Relaxed structures from a DFT study of Si substituting for Mo at the asymmetric 60° grain boundary (-9 3 4)/(-5 -1 20) in C11b MoSi2

They can include metastable forms and reference structures, such as a clean host or a free molecule. Learned potentials proposed many of the starting structures, and made any amorphous part.

The guest in the perfect crystal (Mo47Si97), relaxed in r2SCAN:
144
Lattice="12.8071 0 0 -4.8027 12.6725 0 -6.4036 -4.8537 11.8517" pbc="T T T"
Mo 9.608 0.001 0.001
Mo 12.803 0.003 0
Mo 4.806 4.21 0.001
Mo 8.003 4.221 0.001
Mo 3.223 8.443 0.017
Mo 6.402 8.444 0.012
Mo 9.59 8.447 0.009
Si -0.001 2.426 0.992
Si 3.199 2.417 0.992
Si 6.408 2.419 0.997
Si 9.607 2.427 0.994
Si -1.612 6.649 0.991
Si 1.614 6.639 0.999
Si 4.818 6.635 1.012
Si 7.996 6.642 1.007
Si -3.217 10.878 1.005
Si -0.003 10.871 1.006
Si 3.234 10.883 1.031
Si 6.405 10.878 1.005
Si 1.598 0.588 1.968
Si 4.801 0.585 1.972
Si 8.008 0.593 1.975
Si 11.207 0.59 1.971
Si -0.001 4.808 1.961
Si 3.201 4.803 1.969
Si 6.404 4.8 1.973
Si 9.606 4.809 1.966
Si -1.612 9.042 1.971
Si 1.614 9.042 1.983
Si 4.818 9.033 1.994
Si 7.996 9.033 1.986
Mo 0.001 7.253 2.928
Mo -0.001 -1.212 2.966
Mo 3.201 -1.208 2.959
Mo 6.405 -1.205 2.966
Mo 9.609 -1.208 2.973
Mo -1.6 3.016 2.959
Mo 1.599 3.013 2.958
Mo 4.799 3.008 2.961
Mo 8.008 3.011 2.965
Mo -3.2 7.239 2.961
Mo 3.202 7.239 2.959
Mo 6.403 7.226 2.99
Si -4.792 5.434 3.946
Si -1.594 5.444 3.938
Si 1.593 5.442 3.941
Si 4.786 5.433 3.949
Si -3.2 1.216 3.959
Si -0.001 1.215 3.955
Si 3.199 1.217 3.957
Si 6.404 1.222 3.959
Si -6.403 9.667 3.967
Si -3.201 9.669 3.957
Si -0.001 9.674 3.954
Si 3.202 9.67 3.963
Si -1.599 -0.622 4.936
Si 1.599 -0.622 4.931
Si 4.8 -0.614 4.934
Si 8.005 -0.616 4.937
Si -3.189 3.599 4.918
Si -0.002 3.6 4.922
Si 3.193 3.601 4.926
Si 6.396 3.612 4.922
Si -4.792 7.833 4.928
Si -1.594 7.835 4.917
Si 1.593 7.835 4.921
Si 4.787 7.833 4.932
Mo -3.205 -2.419 5.93
Mo 0.002 -2.422 5.929
Mo 3.203 -2.417 5.923
Mo 6.401 -2.412 5.926
Mo -4.808 1.827 5.942
Mo -1.602 1.802 5.928
Mo 1.596 1.802 5.923
Mo 4.804 1.828 5.942
Mo -3.19 6.03 5.915
Mo -0.006 6.032 5.912
Mo 3.178 6.033 5.908
Mo 6.399 6.026 5.922
Si -4.76 4.256 6.85
Si -3.198 0.003 6.921
Si 0.001 0 6.919
Si 3.196 0.008 6.919
Si 6.404 0.003 6.921
Si -1.593 4.227 6.904
Si 1.585 4.227 6.898
Si 4.755 4.265 6.891
Si -6.411 8.448 6.902
Si -3.189 8.462 6.908
Si -0.002 8.46 6.912
Si 3.194 8.454 6.915
Si -4.76 6.636 7.825
Si 4.756 6.602 7.85
Si -1.6 -1.845 7.893
Si 1.6 -1.838 7.895
Si 4.799 -1.83 7.897
Si 8.006 -1.839 7.898
Si -3.183 2.386 7.894
Si -0.001 2.38 7.891
Si 3.179 2.396 7.892
Si 6.409 2.364 7.894
Si -1.594 6.62 7.884
Si 1.584 6.626 7.881
Mo 3.2 -3.637 8.887
Mo 6.397 -3.632 8.885
Mo -4.797 0.598 8.898
Mo -1.599 0.58 8.891
Mo 1.597 0.584 8.89
Mo 4.803 0.617 8.893
Mo -3.235 4.806 8.897
Mo -0.011 4.811 8.888
Mo 3.175 4.814 8.885
Mo -8.002 9.004 8.883
Mo -4.808 9.005 8.882
Si -6.169 4.72 9.103
Si -6.405 -1.211 9.883
Si -3.202 -1.227 9.876
Si 0.003 -1.221 9.879
Si 3.201 -1.211 9.88
Si -1.583 2.996 9.892
Si 1.585 2.999 9.891
Si 4.721 3.001 9.916
Si -3.184 7.236 9.879
Si -0.002 7.244 9.882
Si 3.179 7.232 9.872
Si -6.398 7.25 9.895
Si -4.684 2.922 9.967
Si -4.807 -3.059 10.856
Si -1.598 -3.058 10.861
Si 1.606 -3.055 10.859
Si 4.801 -3.05 10.858
Si -3.169 1.138 10.879
Si -6.407 1.167 10.87
Si 0.002 1.16 10.865
Si 3.186 1.162 10.866
Si -8.086 5.38 10.89
Si -1.583 5.398 10.876
Si 1.583 5.399 10.873
Si -4.684 5.398 10.982
Mo -4.801 -0.632 11.847
Mo 4.802 -0.625 11.846
Mo -6.395 3.616 11.806
Mo -8.004 7.796 11.834
Mo -4.796 7.803 11.85
